Relaxed point defects in La2Pt2SiAs (Imm2)

Each is one defect in a periodic cell, named by the atoms that it adds and removes. Nearby atoms may have rearranged, and its site needn't be the most stable one. Unless it was free, the lattice is the bulk crystal's, which may come from another functional.

One La vacancy (As9La17Pt18Si9), relaxed in r2SCAN:
53
Lattice="-6.2503 -6.4444 -7.5452 6.2503 -6.4444 -7.5452 0 -25.7778 -15.0904" pbc="T T T"
La 0 -32.268 -26.433
Si 0 -30.074 -23.857
La -2.094 -27.936 -22.577
La 2.094 -27.936 -22.577
Pt -4.174 -30.074 -21.468
Pt 0 -30.074 -21.454
Pt 4.174 -30.074 -21.468
Pt 0 -25.779 -21.464
As -4.148 -27.924 -20.021
As 0 -27.938 -20.018
As 4.148 -27.924 -20.021
As 0 -23.63 -20.044
La -2.079 -25.778 -18.882
La 2.079 -25.778 -18.882
Pt -4.164 -23.63 -17.452
Pt 0 -23.63 -17.458
Pt 4.164 -23.63 -17.452
Pt 0 -19.354 -17.433
Si -2.082 -23.63 -16.309
Si 2.082 -23.63 -16.309
Si -2.082 -19.309 -16.304
Si 2.082 -19.309 -16.304
La -4.168 -17.185 -15.067
La 4.168 -17.185 -15.067
La 0 -21.506 -14.981
La 0 -17.185 -15.033
La 0 -12.864 -14.981
Pt -2.108 -19.344 -13.91
Pt 2.108 -19.344 -13.91
Pt -2.108 -15.027 -13.91
Pt 2.108 -15.027 -13.91
As -2.074 -17.185 -12.492
As 2.074 -17.185 -12.492
As -2.102 -12.89 -12.475
As 2.102 -12.89 -12.475
La -4.171 -15.036 -11.336
La 0 -14.991 -11.343
La 4.171 -15.036 -11.336
La -4.096 -10.741 -11.324
La 4.096 -10.741 -11.324
Pt -2.08 -12.9 -9.902
Pt 2.08 -12.9 -9.902
Pt -2.08 -8.581 -9.902
Pt 2.08 -8.581 -9.902
Si 0 -12.965 -8.769
Si -4.168 -8.617 -8.758
Si 4.168 -8.617 -8.758
Si 0 -8.517 -8.769
La -2.094 -6.434 -7.486
La 2.094 -6.434 -7.486
Pt 0 -8.591 -6.374
As 0 -6.432 -4.928
Pt 0 -2.127 -2.343
